Relaxed structures from a DFT study of a free-standing 1.17 nm thick (001) film of WSi2 (I4/mmm); 9 atomic layers, both faces Si-terminated and cut 1.29 Å above the next W layer

They can include metastable forms, forms that only their symmetry keeps from distorting, and reference structures, such as a clean host or a free molecule. Many lattices were held, and may come from another functional.

A film (6 Si and 3 W atoms), relaxed in PBEsol:
9
Lattice="3.2138 0 0 0 3.2138 0 0 0 25.4" pbc="T T F"
Si 0 0 7.57
W 1.607 1.607 8.821
Si 0 0 10.096
Si 1.607 1.607 11.392
W 0 0 12.7
Si 1.607 1.607 14.008
Si 0 0 15.304
W 1.607 1.607 16.579
Si 0 0 17.83

A film (6 Si and 3 W atoms), relaxed in r2SCAN:
9
Lattice="3.2138 0 0 0 3.2138 0 0 0 25.4" pbc="T T F"
Si 0 0 7.587
W 1.607 1.607 8.828
Si 0 0 10.099
Si 1.607 1.607 11.397
W 0 0 12.7
Si 1.607 1.607 14.003
Si 0 0 15.301
W 1.607 1.607 16.572
Si 0 0 17.813
